Relaxed structures: SrZnC2O6

Biaxial strain was applied to SrZnC2O6 in the (10-10) plane. Positive strain is tensile. Indices refer to the conventional cell of the ordered crystal (R-3). The atoms and the rest of the lattice relaxed, so that the only stress is the imposed one.

SrZnC2O6 (R-3), relaxed in r2SCAN (our DFT code):
{"group": "R-3", "cell": {"a": 4.907, "c": 16.631}, "sites": [["C", "6c", 0, 0, 0.239], ["O", "18f", 0.0497, 0.6162, 0.9077], ["Sr", "3a", 0, 0, 0], ["Zn", "3b", 0, 0, 0.5]]}

SrZnC2O6 (R-3), relaxed in BEEF-vdW (VASP):
{"group": "R-3", "cell": {"a": 4.986, "c": 17.03}, "sites": [["C", "6c", 0, 0, 0.2392], ["O", "18f", 0.0458, 0.7655, 0.2413], ["Sr", "3a", 0, 0, 0], ["Zn", "3b", 0, 0, 0.5]]}

SrZnC2O6 (R-3), relaxed in r2SCAN+D3(BJ) (our DFT code):
{"group": "R-3", "cell": {"a": 4.898, "c": 16.522}, "sites": [["C", "6c", 0, 0, 0.2392], ["O", "18f", 0.0492, 0.6157, 0.9079], ["Sr", "3a", 0, 0, 0], ["Zn", "3b", 0, 0, 0.5]]}

SrZnC2O6 (R-3), relaxed in BLYP (SIESTA):
{"group": "R-3", "cell": {"a": 5.016, "c": 17.151}, "sites": [["C", "6c", 0, 0, 0.2392], ["O", "18f", 0.0458, 0.283, 0.2414], ["Sr", "3a", 0, 0, 0], ["Zn", "3b", 0, 0, 0.5]]}

SrZnC2O6 (R-3), -0.75% biaxial strain in the (10-10) plane, relaxed in r2SCAN (our DFT code):
{"group": "P-1", "cell": {"a": 4.87, "b": 4.917, "c": 6.175, "alpha": 113.24, "beta": 90.09, "gamma": 119.49}, "sites": [["C", "2i", 0.2365, 0.4766, 0.7177], ["O", "2i", 0.0469, 0.5701, 0.2761], ["O", "2i", 0.2904, 0.2476, 0.7221], ["O", "2i", 0.4701, 0.763, 0.7249], ["Sr", "1a", 0, 0, 0], ["Zn", "1f", 0.5, 0, 0.5]]}

SrZnC2O6 (R-3), -0.75% biaxial strain in the (10-10) plane, relaxed in PBEsol (our DFT code):
{"group": "P-1", "cell": {"a": 4.862, "b": 4.91, "c": 6.157, "alpha": 113.29, "beta": 90.09, "gamma": 119.5}, "sites": [["C", "2i", 0.2364, 0.4763, 0.7173], ["O", "2i", 0.0468, 0.5661, 0.2765], ["O", "2i", 0.2861, 0.2434, 0.7218], ["O", "2i", 0.4742, 0.7625, 0.7246], ["Sr", "1a", 0, 0, 0], ["Zn", "1f", 0.5, 0, 0.5]]}

SrZnC2O6 (R-3), -0.75% biaxial strain in the (10-10) plane, relaxed in BEEF-vdW (VASP):
{"group": "P-1", "cell": {"a": 4.949, "b": 4.997, "c": 6.319, "alpha": 113.18, "beta": 90.07, "gamma": 119.53}, "sites": [["C", "2i", 0.2369, 0.4764, 0.7181], ["O", "2i", 0.0431, 0.5654, 0.2755], ["O", "2i", 0.2859, 0.246, 0.7227], ["O", "2i", 0.4721, 0.7594, 0.7255], ["Sr", "1a", 0, 0, 0], ["Zn", "1f", 0.5, 0, 0.5]]}

SrZnC2O6 (R-3), -0.75% biaxial strain in the (10-10) plane, relaxed in HSE06 (our DFT code):
{"group": "P-1", "cell": {"a": 4.873, "b": 4.921, "c": 6.231, "alpha": 113.1, "beta": 90.07, "gamma": 119.53}, "sites": [["C", "2i", 0.2368, 0.4767, 0.7179], ["O", "2i", 0.0443, 0.5674, 0.2762], ["O", "2i", 0.2878, 0.2473, 0.7222], ["O", "2i", 0.471, 0.7607, 0.7248], ["Sr", "1a", 0, 0, 0], ["Zn", "1f", 0.5, 0, 0.5]]}

SrZnC2O6 (R-3), -0.75% biaxial strain in the (10-10) plane, relaxed in BLYP (SIESTA):
{"group": "P-1", "cell": {"a": 4.979, "b": 5.029, "c": 6.363, "alpha": 113.18, "beta": 90.06, "gamma": 119.54}, "sites": [["C", "2i", 0.2366, 0.4761, 0.718], ["O", "2i", 0.0461, 0.5656, 0.2749], ["O", "2i", 0.286, 0.2435, 0.723], ["O", "2i", 0.4745, 0.7623, 0.7258], ["Sr", "1a", 0, 0, 0], ["Zn", "1f", 0.5, 0, 0.5]]}

SrZnC2O6 (R-3), +0.75% biaxial strain in the (10-10) plane, relaxed in r2SCAN (our DFT code):
{"group": "P-1", "cell": {"a": 4.885, "b": 4.896, "c": 6.256, "alpha": 90.72, "beta": 112.75, "gamma": 119.28}, "sites": [["C", "2i", 0.4752, 0.2381, 0.7166], ["O", "2i", 0.2393, 0.5284, 0.2777], ["O", "2i", 0.2433, 0.2904, 0.7212], ["O", "2i", 0.4314, 0.9576, 0.7239], ["Sr", "1a", 0, 0, 0], ["Zn", "1g", 0, 0.5, 0.5]]}

SrZnC2O6 (R-3), +0.75% biaxial strain in the (10-10) plane, relaxed in PBEsol (our DFT code):
{"group": "P-1", "cell": {"a": 4.877, "b": 4.887, "c": 6.237, "alpha": 90.71, "beta": 112.8, "gamma": 119.27}, "sites": [["C", "2i", 0.475, 0.2381, 0.7162], ["O", "2i", 0.2393, 0.2862, 0.721], ["O", "2i", 0.2397, 0.5244, 0.278], ["O", "2i", 0.4355, 0.9577, 0.7236], ["Sr", "1a", 0, 0, 0], ["Zn", "1g", 0, 0.5, 0.5]]}

SrZnC2O6 (R-3), +0.75% biaxial strain in the (10-10) plane, relaxed in BEEF-vdW (VASP):
{"group": "P-1", "cell": {"a": 4.967, "b": 4.974, "c": 6.4, "alpha": 90.59, "beta": 112.73, "gamma": 119.29}, "sites": [["C", "2i", 0.4757, 0.2387, 0.7174], ["O", "2i", 0.242, 0.5265, 0.2766], ["O", "2i", 0.243, 0.2866, 0.7221], ["O", "2i", 0.4364, 0.9614, 0.7248], ["Sr", "1a", 0, 0, 0], ["Zn", "1g", 0, 0.5, 0.5]]}

SrZnC2O6 (R-3), +0.75% biaxial strain in the (10-10) plane, relaxed in HSE06 (our DFT code):
{"group": "P-1", "cell": {"a": 4.89, "b": 4.899, "c": 6.312, "alpha": 90.63, "beta": 112.63, "gamma": 119.29}, "sites": [["C", "2i", 0.4756, 0.2384, 0.7169], ["O", "2i", 0.2411, 0.5278, 0.2774], ["O", "2i", 0.2437, 0.2882, 0.7214], ["O", "2i", 0.4341, 0.96, 0.724], ["Sr", "1a", 0, 0, 0], ["Zn", "1g", 0, 0.5, 0.5]]}

SrZnC2O6 (R-3), +0.75% biaxial strain in the (10-10) plane, relaxed in BLYP (SIESTA):
{"group": "P-1", "cell": {"a": 4.993, "b": 5.002, "c": 6.441, "alpha": 90.66, "beta": 112.65, "gamma": 119.25}, "sites": [["C", "2i", 0.4752, 0.2388, 0.7172], ["O", "2i", 0.2396, 0.5237, 0.2766], ["O", "2i", 0.2398, 0.287, 0.7223], ["O", "2i", 0.4364, 0.959, 0.7255], ["Sr", "1a", 0, 0, 0], ["Zn", "1g", 0, 0.5, 0.5]]}

SrZnC2O6 (R-3), +1.5% biaxial strain in the (10-10) plane, relaxed in r2SCAN (our DFT code):
{"group": "P-1", "cell": {"a": 4.865, "b": 4.884, "c": 6.288, "alpha": 91.39, "beta": 112.33, "gamma": 118.57}, "sites": [["C", "2i", 0.4724, 0.2373, 0.7161], ["O", "2i", 0.238, 0.2893, 0.7194], ["O", "2i", 0.244, 0.5307, 0.2783], ["O", "2i", 0.4314, 0.9578, 0.7248], ["Sr", "1a", 0, 0, 0], ["Zn", "1g", 0, 0.5, 0.5]]}

SrZnC2O6 (R-3), +1.5% biaxial strain in the (10-10) plane, relaxed in PBEsol (our DFT code):
{"group": "P-1", "cell": {"a": 4.856, "b": 4.876, "c": 6.268, "alpha": 91.4, "beta": 112.36, "gamma": 118.56}, "sites": [["C", "2i", 0.4722, 0.2374, 0.7158], ["O", "2i", 0.2339, 0.2853, 0.719], ["O", "2i", 0.2444, 0.5267, 0.2785], ["O", "2i", 0.4355, 0.9581, 0.7247], ["Sr", "1a", 0, 0, 0], ["Zn", "1g", 0, 0.5, 0.5]]}

SrZnC2O6 (R-3), +1.5% biaxial strain in the (10-10) plane, relaxed in WC (GPAW):
{"group": "P-1", "cell": {"a": 4.86, "b": 4.88, "c": 6.273, "alpha": 91.39, "beta": 112.37, "gamma": 118.56}, "sites": [["C", "2i", 0.472, 0.237, 0.7154], ["O", "2i", 0.2341, 0.2855, 0.7187], ["O", "2i", 0.2444, 0.5273, 0.2788], ["O", "2i", 0.4347, 0.9576, 0.7243], ["Sr", "1a", 0, 0, 0], ["Zn", "1g", 0, 0.5, 0.5]]}

SrZnC2O6 (R-3), +1.5% biaxial strain in the (10-10) plane, relaxed in BEEF-vdW (VASP):
{"group": "P-1", "cell": {"a": 4.95, "b": 4.962, "c": 6.437, "alpha": 91.12, "beta": 112.44, "gamma": 118.6}, "sites": [["C", "2i", 0.4732, 0.2384, 0.7171], ["O", "2i", 0.2379, 0.2861, 0.7203], ["O", "2i", 0.2466, 0.5283, 0.2769], ["O", "2i", 0.4366, 0.9621, 0.7259], ["Sr", "1a", 0, 0, 0], ["Zn", "1g", 0, 0.5, 0.5]]}

SrZnC2O6 (R-3), +1.5% biaxial strain in the (10-10) plane, relaxed in r2SCAN+D3(BJ) (our DFT code):
{"group": "P-1", "cell": {"a": 4.855, "b": 4.876, "c": 6.251, "alpha": 91.45, "beta": 112.37, "gamma": 118.55}, "sites": [["C", "2i", 0.4726, 0.2373, 0.7167], ["O", "2i", 0.2382, 0.2898, 0.72], ["O", "2i", 0.2434, 0.5307, 0.2778], ["O", "2i", 0.4313, 0.9574, 0.7254], ["Sr", "1a", 0, 0, 0], ["Zn", "1g", 0, 0.5, 0.5]]}

SrZnC2O6 (R-3), +1.5% biaxial strain in the (10-10) plane, relaxed in HSE06 (our DFT code):
{"group": "P-1", "cell": {"a": 4.873, "b": 4.887, "c": 6.346, "alpha": 91.21, "beta": 112.3, "gamma": 118.59}, "sites": [["C", "2i", 0.4732, 0.2379, 0.7165], ["O", "2i", 0.239, 0.2876, 0.7196], ["O", "2i", 0.2455, 0.5299, 0.2778], ["O", "2i", 0.4342, 0.9604, 0.7249], ["Sr", "1a", 0, 0, 0], ["Zn", "1g", 0, 0.5, 0.5]]}

SrZnC2O6 (R-3), +1.5% biaxial strain in the (10-10) plane, relaxed in BLYP (SIESTA):
{"group": "P-1", "cell": {"a": 4.974, "b": 4.99, "c": 6.476, "alpha": 91.27, "beta": 112.29, "gamma": 118.53}, "sites": [["C", "2i", 0.4727, 0.2384, 0.7169], ["O", "2i", 0.2349, 0.2867, 0.7205], ["O", "2i", 0.2441, 0.526, 0.2771], ["O", "2i", 0.4362, 0.9594, 0.7266], ["Sr", "1a", 0, 0, 0], ["Zn", "1g", 0, 0.5, 0.5]]}

SrZnC2O6 (R-3), +1.5% biaxial strain in the (10-10) plane, other dimensions held, relaxed in r2SCAN (our DFT code):
{"group": "P-1", "cell": {"a": 4.925, "b": 4.925, "c": 6.3, "alpha": 67.17, "beta": 67.17, "gamma": 60.74}, "sites": [["C", "2i", 0.2379, 0.2407, 0.2841], ["O", "2i", 0.0418, 0.7086, 0.7224], ["O", "2i", 0.2901, 0.4756, 0.2793], ["O", "2i", 0.4701, 0.9628, 0.2779], ["Sr", "1a", 0, 0, 0], ["Zn", "1h", 0.5, 0.5, 0.5]]}

SrZnC2O6 (R-3), +1.5% biaxial strain in the (10-10) plane, other dimensions held, relaxed in PBEsol (our DFT code):
{"group": "P-1", "cell": {"a": 4.917, "b": 4.917, "c": 6.28, "alpha": 67.14, "beta": 67.14, "gamma": 60.74}, "sites": [["C", "2i", 0.2379, 0.2406, 0.2844], ["O", "2i", 0.0416, 0.7128, 0.7223], ["O", "2i", 0.2859, 0.4795, 0.2796], ["O", "2i", 0.4741, 0.963, 0.2781], ["Sr", "1a", 0, 0, 0], ["Zn", "1h", 0.5, 0.5, 0.5]]}

SrZnC2O6 (R-3), +1.5% biaxial strain in the (10-10) plane, other dimensions held, relaxed in BEEF-vdW (VASP):
{"group": "P-1", "cell": {"a": 5.005, "b": 5.005, "c": 6.441, "alpha": 67.32, "beta": 67.32, "gamma": 60.74}, "sites": [["C", "2i", 0.2387, 0.2416, 0.283], ["O", "2i", 0.0374, 0.7119, 0.7242], ["O", "2i", 0.2863, 0.4776, 0.2785], ["O", "2i", 0.4721, 0.9672, 0.2767], ["Sr", "1a", 0, 0, 0], ["Zn", "1h", 0.5, 0.5, 0.5]]}

SrZnC2O6 (R-3), +1.5% biaxial strain in the (10-10) plane, other dimensions held, relaxed in HSE06 (our DFT code):
{"group": "P-1", "cell": {"a": 4.928, "b": 4.928, "c": 6.353, "alpha": 67.36, "beta": 67.36, "gamma": 60.74}, "sites": [["C", "2i", 0.2382, 0.2409, 0.2837], ["O", "2i", 0.0392, 0.7107, 0.7229], ["O", "2i", 0.2881, 0.4757, 0.2792], ["O", "2i", 0.4705, 0.9653, 0.2776], ["Sr", "1a", 0, 0, 0], ["Zn", "1h", 0.5, 0.5, 0.5]]}

SrZnC2O6 (R-3), +1.5% biaxial strain in the (10-10) plane, other dimensions held, relaxed in BLYP (SIESTA):
{"group": "P-1", "cell": {"a": 5.036, "b": 5.036, "c": 6.485, "alpha": 67.33, "beta": 67.33, "gamma": 60.74}, "sites": [["C", "2i", 0.2386, 0.241, 0.2834], ["O", "2i", 0.0403, 0.712, 0.724], ["O", "2i", 0.2869, 0.4799, 0.2779], ["O", "2i", 0.4747, 0.9638, 0.2769], ["Sr", "1a", 0, 0, 0], ["Zn", "1h", 0.5, 0.5, 0.5]]}
